Relaxed structures from a DFT study of a regular O atom near the interface of amorphous Al2O3 on amorphous InGa3Zn2O8

They can include metastable forms and reference structures, such as a clean host or a free molecule. Learned potentials proposed many of the starting structures, and made any amorphous part.

A reaction's end (Al52Ga30HIn10O158Zn20, charge +1), relaxed in r2SCAN:
271
Lattice="11 0 0 0 11 0 0 0 25.3497" pbc="T T T"
Ga 8.349 3.895 0.24
O 7.838 9.365 0.236
O 0.262 9.896 0.284
In 2.51 3.905 0.423
Zn 7.504 0.312 0.716
Zn 3.593 0.667 0.68
O 5.609 7.197 0.782
Ga 9.56 9.088 0.931
Ga 5.532 5.243 0.979
Ga 3.408 7.339 1.034
O 5.774 3.197 1.222
O 3.67 5.467 1.183
O 8.907 5.457 1.197
In 10.944 6.181 1.249
O 1.485 7.715 1.214
O 8.958 2.823 1.641
O 0.338 0.988 1.748
O 2.975 2.293 1.671
Zn 10.907 2.871 1.684
O 3.277 10.103 1.748
Zn 1.426 9.696 1.893
O 8.932 10.543 2.15
O 6.223 0.355 2.205
O 0.743 4.467 2.349
O 9.826 7.791 2.342
Ga 6.007 2.104 2.635
O 5.967 5.511 2.842
Zn 8.264 6.423 2.79
O 3.883 7.828 2.825
Ga 10.257 0.376 3.122
O 7.21 7.989 3.224
Zn 8.647 3.711 3.277
Ga 2.789 2.022 3.447
Ga 5.566 7.279 3.386
Ga 3.81 9.862 3.481
In 7.212 10.014 3.491
O 0.343 9.831 3.577
O 4.61 2.557 3.881
Zn 4.708 4.583 3.909
O 0.918 6.713 3.931
O 7.237 2.471 3.973
Ga 10.69 8.078 3.962
O 2.843 0.363 4.132
Ga 1.227 4.806 4.098
O 9.986 1.81 4.291
O 8.692 5.254 4.341
Zn 2.759 7.148 4.397
O 5.347 9.814 4.49
O 1.717 2.928 4.594
O 3.06 5.196 4.717
O 8.555 10.675 4.958
O 2.85 8.948 5.105
Zn 1.529 10.441 5.097
Ga 8.285 1.525 5.209
O 5.022 7.262 5.211
Ga 5.461 2.479 5.569
O 5.865 4.287 5.657
O 10.059 8.016 5.67
Zn 10.733 2.828 5.848
O 0.49 4.65 5.855
Ga 4.498 8.897 6.058
O 6.621 1.194 6.171
In 7.789 4.985 6.241
Zn 4.78 5.868 6.439
O 8.764 2.86 6.498
In 2.424 3.85 6.548
Zn 10.708 6.279 6.562
O 0.407 10.349 6.595
In 9.032 9.562 6.681
O 4.029 2.422 6.773
O 4.417 10.479 7.144
O 6.995 9.185 7.236
O 1.323 7.036 7.399
Ga 6.222 10.83 7.377
O 0.972 2.4 7.487
O 9.159 5.77 7.526
Ga 0.788 8.729 7.503
O 6.296 6.062 7.676
O 3.619 5.094 7.778
Zn 1.365 0.509 7.868
O 4.132 8.063 7.894
O 8.804 0.241 8.077
In 8.007 2.197 8.434
O 10.122 8.841 8.41
Ga 4.481 1.96 8.474
O 6.111 1.139 8.748
Zn 2.806 6.685 8.697
O 1.895 9.667 8.669
In 6.154 7.854 8.835
Ga 3.776 9.75 8.845
Ga 5.449 4.861 8.941
O 7.122 3.986 9.005
O 3.16 0.823 9.105
Zn 8.808 5.02 9.243
Ga 0.39 2.709 9.251
O 9.647 3.152 9.542
O 0.211 0.821 9.725
O 4.52 3.337 9.679
O 1.604 3.982 9.821
Ga 9.549 7.894 9.841
O 5.4 9.67 9.768
Ga 9.505 10.954 9.77
H 2.859 1.103 10.028
O 4.916 6.303 10.017
O 7.79 7.6 10.07
O 9.962 6.2 10.399
Zn 1.104 10.193 10.435
Zn 6.298 0.188 10.607
O 8.177 0.942 10.617
O 1.969 6.928 10.56
Ga 3.1 3.443 10.838
O 10.164 9.5 10.933
O 2.812 9.725 11.13
In 0.673 5.372 11.197
O 2.496 1.784 11.404
In 9.164 2.554 11.695
Zn 8.014 6.343 11.71
Ga 4.633 6.319 11.831
Ga 2.273 8.153 11.924
O 5.281 0.994 12.046
O 0.032 3.478 12.054
O 8.251 4.447 12.104
O 3.587 4.715 12.071
Zn 3.583 0.155 12.3
O 6.252 6.857 12.455
Ga 1.088 1.552 12.677
O 10.318 0.997 12.765
O 3.639 7.475 12.943
O 8.628 7.898 12.914
Ga 9.986 9.141 12.858
O 0.727 8.314 13.031
O 0.626 5.64 13.282
O 1.967 0.02 13.387
Ga 6.191 1.828 13.379
Ga 6.864 8.247 13.549
O 8.048 2.07 13.588
O 6.029 3.654 13.621
Zn 4.152 4.09 13.777
Al 7.861 4.087 13.798
O 6.664 10.04 13.755
Al 0.204 4.033 13.868
O 1.433 2.741 13.987
Al 0.733 7.036 14.304
O 9.785 10.023 14.452
Ga 9.486 0.924 14.567
O 9.561 3.967 14.569
O 7.563 5.605 14.768
Al 3.823 7.5 14.82
O 4.273 5.694 14.992
O 3.432 9.303 15.047
O 5.573 1.355 15.107
O 5.833 7.616 15.072
Al 2.061 10.467 15.051
O 2.168 6.792 15.223
Al 6.54 10.839 15.295
O 10.388 7.271 15.373
O 3.363 3.416 15.498
Al 5.945 5.787 15.599
Al 1.557 2.486 15.774
O 0.895 4.287 15.774
Al 2.601 5.121 15.831
Al 8.814 6.494 15.752
O 8.127 0.362 15.907
O 10.61 1.892 15.851
O 2.376 0.925 15.992
Al 10.022 9 15.979
O 0.771 9.645 16.004
O 8.319 8.228 16.058
Al 4.871 2.686 16.157
Al 9.867 3.536 16.363
O 5.902 4.12 16.451
O 5.804 9.806 16.492
Al 6.655 8.221 16.723
Al 4.134 9.373 16.693
O 9.076 5.161 16.92
O 8.186 2.855 16.955
O 4.123 7.65 16.969
O 6.785 6.375 17.152
Al 7.405 4.406 17.361
Al 8.073 1.194 17.474
O 2.674 5.297 17.577
O 3.013 10.2 17.648
O 4.427 1.947 17.652
O 1.671 2.567 17.723
Al 1.263 9.633 17.734
Al 2.805 1.024 17.892
Al 2.969 6.973 18.125
O 10.29 9.127 18.054
O 10.454 3.468 18.166
O 1.51 7.963 18.205
O 6.644 0.613 18.328
Al 1.317 4.328 18.345
O 6.954 8.543 18.45
O 9.482 0.812 18.473
Al 0.048 1.797 18.508
O 1.025 0.215 18.554
O 0.246 5.728 18.579
Al 9.583 5.061 18.934
Al 7.361 6.838 18.921
Al 10.873 7.439 18.927
O 9.113 6.873 19.041
O 7.622 4.786 19.076
Al 5.247 1.565 19.211
Al 9.563 10.239 19.329
Al 6.487 10.066 19.376
O 3.51 0.949 19.658
O 4.84 9.354 19.665
O 3.564 6.794 19.759
O 6.066 2.923 20.132
O 1.998 4.234 20.065
O 6.069 6.448 20.079
O 0.591 1.9 20.223
O 8.069 10.071 20.224
Al 1.101 0.151 20.46
Al 6.249 4.71 20.527
O 5.822 0.472 20.626
Al 5.012 7.832 20.646
O 2.223 9.747 20.59
O 9.882 4.712 20.663
O 0.289 7.513 20.653
Al 3.897 10.491 20.672
Al 3.039 5.499 20.815
O 10.557 10.315 20.751
Al 1.396 3.031 21.248
O 4.47 4.618 21.4
Al 6.664 1.831 21.491
Al 0.127 5.848 21.519
Al 1.828 8.155 21.529
O 6.353 8.569 21.637
O 1.883 6.243 21.916
O 3.686 8.168 21.893
Al 7.704 9.571 21.894
O 8.345 2.35 21.989
O 7.281 4.887 22.037
Al 8.973 4.223 22.149
O 1.104 0.409 22.262
O 2.776 2.454 22.259
O 0.479 3.966 22.396
O 4.013 10.932 22.486
Al 10.725 10.179 22.579
Al 4.216 3.403 22.67
O 9.195 9.061 22.72
O 9.867 6.048 22.756
O 7.195 0.096 22.864
O 5.709 2.468 22.854
Al 2.573 0.823 23.044
O 0.91 8.827 23.038
Al 8.524 1.352 23.474
Al 6.654 5.761 23.457
O 5.08 6.386 23.492
Al 4.275 7.9 23.505
Al 5.464 10.798 23.538
Al 9.317 7.477 23.551
O 10.036 0.48 23.872
O 9.316 3.797 23.963
Al 0.083 3.973 24.076
O 7.654 7.106 24.061
O 5.439 9.139 24.166
O 4.099 3.492 24.434
O 2.151 0.551 24.7
O 2.945 8.01 24.664
Al 5.757 2.608 24.778
O 6.683 4.575 24.844
Al 1.116 8.384 24.788
O 5.181 0.866 24.917
O 7.585 1.919 24.884
O 0.958 5.174 25.012
O 10.326 7.699 25.001
O 0.555 2.603 25.091
Al 6.633 8.183 25.078
Al 0.438 0.754 25.224

A reaction's end (Al52Ga30HIn10O158Zn20, charge +1), relaxed in r2SCAN:
271
Lattice="11 0 0 0 11 0 0 0 25.3497" pbc="T T T"
O 7.856 9.366 0.211
Ga 8.323 3.917 0.275
O 0.279 9.912 0.29
In 2.511 3.904 0.436
Zn 7.498 0.294 0.627
Zn 3.596 0.677 0.679
O 5.589 7.207 0.681
Ga 5.534 5.248 0.939
Ga 9.58 9.095 0.927
Ga 3.449 7.359 0.979
O 3.681 5.48 1.138
O 8.951 5.49 1.109
O 5.814 3.2 1.196
In 10.992 6.204 1.238
O 1.524 7.736 1.177
O 8.986 2.844 1.631
O 3.002 2.293 1.676
Zn 10.933 2.875 1.722
O 3.289 10.103 1.726
O 0.366 0.995 1.78
Zn 1.44 9.696 1.911
O 8.993 10.55 2.123
O 6.279 0.349 2.159
O 0.795 4.48 2.321
O 9.882 7.793 2.329
Ga 6.056 2.09 2.603
O 6.024 5.523 2.769
Zn 8.311 6.399 2.75
O 3.95 7.827 2.763
O 7.273 8.003 3.08
Ga 10.288 0.366 3.168
Zn 8.704 3.658 3.316
Ga 5.638 7.297 3.32
Ga 3.865 9.871 3.443
In 7.308 10.022 3.446
Ga 2.838 2.009 3.457
O 0.391 9.83 3.62
O 4.668 2.541 3.853
Zn 4.806 4.571 3.878
O 0.984 6.734 3.869
O 7.283 2.425 3.955
Ga 10.726 8.066 3.969
O 2.874 0.344 4.137
Ga 1.292 4.834 4.068
O 10.026 1.873 4.276
O 8.744 5.25 4.297
Zn 2.834 7.143 4.305
O 5.441 9.782 4.383
O 1.766 2.958 4.57
O 3.143 5.213 4.656
O 8.704 10.678 4.906
O 2.982 8.914 5.039
Ga 8.35 1.517 5.226
O 5.187 7.233 5.151
Zn 1.627 10.335 5.15
Ga 5.552 2.451 5.535
O 5.956 4.268 5.591
O 10.082 7.99 5.664
Zn 10.75 2.933 5.843
O 0.57 4.729 5.827
Ga 4.656 8.871 5.961
O 6.704 1.149 6.137
In 7.861 5.008 6.216
Zn 4.86 5.841 6.375
O 8.802 2.886 6.496
In 2.495 3.857 6.493
Zn 10.808 6.337 6.642
O 4.107 2.443 6.714
In 9.175 9.578 6.681
O 0.622 10.274 6.744
O 4.592 10.455 7.001
O 7.148 9.157 7.216
O 1.005 2.486 7.435
Ga 6.373 10.81 7.41
O 9.242 5.728 7.517
O 6.358 6.002 7.632
O 1.343 7.063 7.622
O 3.693 5.079 7.72
Zn 1.503 0.598 7.829
O 4.258 8.062 7.769
Ga 0.906 8.774 7.885
O 8.871 0.279 8.032
Ga 4.482 1.931 8.428
In 8.076 2.235 8.469
O 10.136 8.943 8.545
O 6.161 1.187 8.708
Zn 2.999 6.715 8.669
Ga 3.909 9.79 8.675
In 6.226 7.814 8.754
O 3.193 0.749 8.891
Ga 5.477 4.824 8.931
O 2.094 9.523 9.032
O 7.153 3.997 9.112
Ga 0.394 2.757 9.182
Zn 8.816 5.148 9.291
O 0.313 0.857 9.64
O 9.681 3.22 9.576
O 5.554 9.704 9.612
O 4.497 3.292 9.668
Ga 9.66 10.9 9.717
O 1.586 4.01 9.88
O 4.873 6.298 9.917
O 7.823 7.237 9.966
Ga 9.518 7.921 9.954
O 10.186 6.281 10.351
Zn 2.106 0.145 10.457
Zn 6.317 0.277 10.549
O 8.264 0.967 10.534
Ga 3.086 3.344 10.827
O 2.377 6.991 10.762
O 9.779 9.483 11.018
In 0.876 5.565 11.199
O 3.18 9.851 11.397
O 2.188 1.863 11.489
In 9.122 2.543 11.666
Zn 7.719 6.293 11.732
Ga 4.256 6.45 11.687
H 0.664 3.073 11.793
O 5.318 1.029 12.042
O 3.475 4.694 12.043
Ga 2.243 8.435 12.006
O 10.94 3.667 12.056
O 8.241 4.469 12.117
O 5.958 6.894 12.365
O 10.373 1.068 12.836
Ga 9.803 9.096 12.85
Zn 4.209 10.581 12.882
Ga 1.221 1.239 12.981
O 8.374 7.904 12.953
O 0.605 8.328 12.97
O 3.503 7.571 13.092
O 0.728 5.648 13.303
Ga 6.162 1.907 13.373
Ga 6.604 8.202 13.513
O 8.033 2.091 13.569
O 6.012 3.709 13.646
O 2.184 10.846 13.596
Zn 4.142 4.195 13.749
O 6.117 9.998 13.745
Al 7.843 4.116 13.804
Al 0.199 4.092 13.949
O 1.332 2.719 14.004
Al 0.751 7.083 14.28
O 9.684 10.021 14.437
Ga 9.436 0.945 14.571
O 9.533 4.013 14.578
O 7.506 5.622 14.769
Al 3.78 7.531 14.931
O 4.213 5.72 15.037
O 5.465 1.381 15.079
O 5.803 7.604 15.135
O 3.52 9.311 15.233
O 2.107 6.852 15.329
O 10.34 7.276 15.282
Al 2.14 10.427 15.303
Al 6.362 10.839 15.312
O 3.303 3.447 15.481
Al 5.896 5.787 15.637
Al 8.789 6.485 15.724
O 7.986 0.371 15.837
Al 1.511 2.539 15.803
O 0.861 4.321 15.761
Al 2.559 5.15 15.848
O 10.535 1.908 15.874
Al 9.987 8.985 15.934
O 2.323 0.998 16.048
O 0.706 9.637 16.047
O 8.322 8.211 16.114
Al 4.787 2.707 16.166
Al 9.774 3.528 16.381
O 5.839 4.123 16.471
O 5.802 9.781 16.575
Al 6.676 8.207 16.776
O 8.108 2.846 16.94
O 9.02 5.164 16.916
Al 4.164 9.324 16.959
O 4.099 7.593 17.064
O 6.748 6.357 17.188
Al 7.349 4.407 17.377
Al 7.982 1.171 17.451
O 2.626 5.269 17.599
O 2.881 10.224 17.598
O 4.374 1.952 17.666
O 1.601 2.606 17.749
Al 1.153 9.619 17.802
Al 2.731 1.059 17.919
O 10.265 9.12 18.126
O 10.374 3.478 18.173
Al 2.89 6.934 18.157
O 6.59 0.59 18.349
O 1.466 7.957 18.259
O 9.428 0.817 18.415
Al 1.272 4.337 18.385
Al 10.974 1.815 18.511
O 6.937 8.505 18.511
O 0.95 0.239 18.566
O 0.201 5.735 18.572
Al 9.547 5.055 18.941
Al 7.323 6.801 18.967
Al 10.816 7.435 18.977
O 7.59 4.754 19.095
O 9.07 6.85 19.087
Al 5.215 1.536 19.216
Al 9.54 10.286 19.336
O 4.697 9.336 19.481
Al 6.435 9.985 19.492
O 3.417 0.953 19.66
O 3.514 6.764 19.774
O 1.954 4.254 20.096
O 6.013 6.399 20.097
O 0.532 1.927 20.225
O 6.061 2.844 20.176
O 8.063 10.197 20.228
Al 1.073 0.18 20.462
Al 6.209 4.644 20.54
Al 4.938 7.82 20.535
O 5.687 0.397 20.607
O 2.165 9.752 20.575
Al 3.859 10.477 20.647
O 9.888 4.719 20.666
O 0.249 7.485 20.701
O 10.531 10.343 20.762
Al 3.021 5.487 20.861
Al 1.379 3.02 21.257
O 6.329 8.723 21.324
O 4.445 4.572 21.392
Al 6.672 1.689 21.55
Al 1.793 8.175 21.53
Al 0.131 5.821 21.566
O 3.683 8.223 21.834
O 8.352 2.374 21.948
Al 7.684 9.643 21.876
O 7.269 4.883 22.026
O 1.884 6.266 21.959
Al 8.944 4.221 22.097
O 1.072 0.45 22.258
O 2.757 2.453 22.266
O 0.487 3.979 22.405
O 3.957 10.923 22.482
Al 10.691 10.226 22.587
Al 4.213 3.372 22.672
O 9.161 9.088 22.716
O 7.084 0.139 22.757
O 9.846 5.985 22.815
O 5.701 2.444 22.859
Al 2.546 0.825 23.046
O 0.887 8.868 23.031
Al 6.64 5.777 23.424
O 5.07 6.404 23.37
Al 4.269 7.916 23.445
Al 9.32 7.487 23.537
Al 5.432 10.82 23.497
Al 8.752 1.733 23.564
O 10.059 0.559 23.909
O 9.324 3.603 23.932
O 7.636 7.139 23.985
O 5.484 9.132 24.048
Al 0.097 3.976 24.084
O 4.105 3.486 24.435
O 2.958 8.045 24.614
O 2.152 0.559 24.705
Al 5.751 2.581 24.767
O 6.703 4.616 24.819
Al 1.128 8.421 24.776
O 5.184 0.842 24.917
O 7.574 1.948 24.881
O 0.963 5.189 24.992
O 10.336 7.724 24.978
Al 6.643 8.207 25.032
O 0.584 2.623 25.114
Al 0.458 0.767 25.264

A reaction's end (Al52Ga30HIn10O158Zn20, charge +1), relaxed in r2SCAN:
271
Lattice="11 0 0 0 11 0 0 0 25.3497" pbc="T T T"
O 7.852 9.366 0.222
Ga 8.326 3.921 0.271
O 0.276 9.906 0.29
In 2.511 3.903 0.434
Zn 7.503 0.295 0.641
Zn 3.591 0.684 0.682
O 5.595 7.207 0.723
Ga 5.533 5.247 0.946
Ga 9.575 9.093 0.937
Ga 3.429 7.352 0.994
O 8.941 5.492 1.128
O 5.798 3.203 1.197
O 3.676 5.477 1.151
O 1.509 7.731 1.197
In 10.983 6.197 1.257
O 8.998 2.847 1.619
O 2.992 2.3 1.689
Zn 10.946 2.867 1.729
O 3.283 10.118 1.74
O 0.367 0.985 1.772
Zn 1.435 9.705 1.916
O 8.989 10.546 2.132
O 6.285 0.36 2.175
O 0.775 4.48 2.36
O 9.886 7.8 2.353
Ga 6.061 2.104 2.607
O 6.019 5.524 2.781
Zn 8.309 6.431 2.757
O 3.928 7.833 2.772
O 7.26 8.019 3.101
Ga 10.295 0.357 3.167
Zn 8.716 3.706 3.282
Ga 5.624 7.304 3.304
Ga 2.838 2.012 3.468
Ga 3.846 9.882 3.459
In 7.299 10.034 3.473
O 0.405 9.84 3.64
O 4.67 2.547 3.866
O 7.305 2.47 3.932
Zn 4.797 4.578 3.882
O 0.977 6.725 3.922
Ga 10.739 8.08 3.99
Ga 1.283 4.829 4.108
O 2.867 0.355 4.158
O 10.06 1.874 4.26
O 8.762 5.278 4.292
Zn 2.833 7.142 4.323
O 5.422 9.801 4.406
O 1.77 2.948 4.603
O 3.14 5.205 4.677
O 8.721 10.702 4.905
O 2.949 8.927 5.049
O 5.152 7.251 5.141
Ga 8.371 1.552 5.186
Zn 1.617 10.382 5.205
Ga 5.553 2.469 5.545
O 5.965 4.279 5.601
O 10.126 8.032 5.698
Zn 10.828 2.858 5.843
O 0.591 4.7 5.89
Ga 4.609 8.882 5.969
O 6.717 1.159 6.088
In 7.881 5.019 6.202
Zn 4.874 5.858 6.368
O 8.841 2.898 6.466
In 2.524 3.841 6.525
Zn 10.838 6.351 6.65
In 9.252 9.65 6.698
O 4.134 2.43 6.759
O 0.657 10.331 6.82
O 4.568 10.475 7.016
O 7.215 9.225 7.235
Ga 6.354 10.831 7.349
O 1.092 2.402 7.492
O 9.243 5.778 7.495
O 6.371 6.046 7.622
O 3.728 5.087 7.722
O 1.361 7.076 7.654
O 4.267 8.082 7.782
Ga 0.942 8.791 7.909
O 9.022 0.347 8.046
Zn 1.643 0.503 8.115
In 8.124 2.264 8.429
Ga 4.569 1.968 8.471
O 10.167 8.984 8.598
O 6.247 1.199 8.669
Zn 3.008 6.708 8.7
In 6.257 7.85 8.723
Ga 3.938 9.8 8.716
Ga 5.484 4.866 8.921
O 2.115 9.617 9.024
O 3.409 0.743 9.141
Ga 0.41 2.936 9.129
O 7.156 4.02 9.051
Zn 8.801 5.194 9.257
O 9.689 3.291 9.5
O 5.61 9.715 9.609
O 0.283 0.971 9.731
O 4.523 3.34 9.7
Ga 9.629 10.87 9.748
O 1.631 4.149 9.769
O 4.852 6.331 9.92
O 7.825 7.263 9.962
Ga 9.531 7.926 9.971
O 10.176 6.285 10.344
Zn 6.476 0.246 10.498
H 0.934 0.882 10.45
O 8.316 1.012 10.529
Ga 3.045 3.474 10.782
O 2.328 7.001 10.806
Zn 3.571 0.524 11.144
O 9.753 9.49 11.054
In 0.809 5.501 11.258
O 2.28 1.903 11.438
In 9.184 2.635 11.646
O 3.468 9.688 11.56
Zn 7.701 6.272 11.686
Ga 4.249 6.489 11.698
O 5.358 0.978 11.928
O 10.946 3.67 12.017
Ga 2.199 8.455 11.999
O 8.129 4.456 12.103
O 3.458 4.75 12.05
O 5.965 6.923 12.363
O 10.29 1.106 12.807
Ga 1.123 1.402 12.856
Ga 9.823 9.095 12.881
O 8.457 7.82 12.972
O 0.595 8.308 12.988
O 3.503 7.597 13.145
Zn 4.365 9.808 13.248
Ga 6.103 1.883 13.314
O 0.744 5.641 13.363
O 1.872 10.852 13.44
O 7.966 2.094 13.562
O 5.926 3.676 13.649
Ga 6.731 8.084 13.59
Al 0.126 4.05 13.789
Al 7.787 4.074 13.796
Zn 4.058 4.172 13.753
O 6.253 9.914 13.788
O 1.327 2.757 14.013
Al 0.719 7.074 14.313
Ga 9.418 0.966 14.547
O 9.656 10.026 14.451
O 9.503 4.013 14.552
O 7.462 5.605 14.757
O 5.452 1.335 15.039
Al 3.734 7.467 14.984
O 4.172 5.682 15.067
O 5.755 7.572 15.139
O 3.468 9.384 15.09
Al 1.985 10.478 15.125
O 10.317 7.284 15.316
Al 6.422 10.852 15.32
O 2.067 6.835 15.366
O 3.269 3.421 15.493
Al 5.862 5.739 15.645
Al 8.77 6.468 15.695
Al 1.46 2.507 15.796
O 8.016 0.378 15.859
O 10.529 1.897 15.857
O 0.796 4.279 15.86
Al 2.492 5.108 15.865
O 2.288 0.956 16.004
Al 9.945 8.989 15.969
O 0.696 9.617 16.017
Al 4.775 2.676 16.132
O 8.256 8.194 16.059
Al 9.839 3.568 16.354
O 5.841 4.08 16.465
O 5.775 9.782 16.533
Al 6.624 8.184 16.764
Al 4.115 9.392 16.825
O 8.143 2.856 16.932
O 9.01 5.174 16.904
O 4.013 7.663 16.977
O 6.694 6.339 17.191
Al 7.355 4.388 17.37
Al 8.008 1.196 17.456
O 4.37 1.917 17.633
O 2.62 5.28 17.606
O 2.895 10.219 17.626
O 1.597 2.569 17.75
Al 1.159 9.63 17.762
Al 2.725 1.044 17.906
Al 2.867 6.96 18.141
O 10.219 9.127 18.066
O 10.382 3.479 18.184
O 6.593 0.596 18.319
O 1.435 7.974 18.251
O 9.422 0.823 18.447
Al 1.246 4.329 18.356
Al 10.974 1.811 18.526
O 6.908 8.505 18.483
O 0.938 0.219 18.565
O 0.188 5.74 18.569
Al 9.536 5.058 18.94
Al 7.304 6.798 18.956
Al 10.799 7.436 18.965
O 7.59 4.753 19.087
O 9.053 6.859 19.073
Al 5.203 1.547 19.206
Al 9.521 10.27 19.332
Al 6.429 10.025 19.42
O 4.733 9.333 19.555
O 3.425 0.955 19.652
O 3.509 6.782 19.751
O 1.942 4.245 20.073
O 6.001 6.394 20.087
O 0.533 1.91 20.235
O 6.049 2.853 20.165
O 8.034 10.133 20.215
Al 1.062 0.16 20.464
Al 6.198 4.648 20.54
O 5.707 0.41 20.587
Al 4.952 7.82 20.581
O 2.172 9.749 20.585
Al 3.861 10.485 20.649
O 9.872 4.727 20.666
O 0.232 7.495 20.69
Al 3.007 5.491 20.825
O 10.516 10.325 20.757
Al 1.375 3.023 21.249
O 4.429 4.584 21.387
Al 1.788 8.167 21.532
O 6.327 8.623 21.464
Al 6.661 1.693 21.551
Al 0.113 5.829 21.556
O 8.342 2.375 21.949
O 1.866 6.256 21.931
O 3.664 8.188 21.858
Al 7.661 9.616 21.884
O 7.257 4.888 22.028
Al 8.935 4.226 22.101
O 1.065 0.425 22.262
O 2.75 2.448 22.26
O 0.478 3.976 22.401
O 3.963 10.923 22.478
Al 10.68 10.21 22.59
Al 4.201 3.381 22.668
O 9.152 9.085 22.725
O 7.07 0.13 22.753
O 9.837 5.987 22.817
O 5.693 2.458 22.854
Al 2.542 0.819 23.041
O 0.875 8.849 23.035
Al 6.634 5.78 23.432
O 5.055 6.386 23.428
Al 9.309 7.485 23.549
Al 4.263 7.907 23.466
Al 5.428 10.807 23.51
Al 8.746 1.73 23.566
O 10.053 0.557 23.91
O 9.321 3.603 23.932
O 7.631 7.132 24.013
Al 0.096 3.973 24.082
O 5.455 9.132 24.098
O 4.095 3.486 24.433
O 2.943 8.033 24.63
O 2.152 0.556 24.702
Al 5.747 2.585 24.763
O 6.704 4.609 24.824
Al 1.116 8.411 24.784
O 5.176 0.849 24.916
O 7.567 1.944 24.882
O 0.953 5.184 25.006
O 10.325 7.716 24.993
O 0.587 2.62 25.112
Al 6.635 8.205 25.053
Al 0.456 0.762 25.258
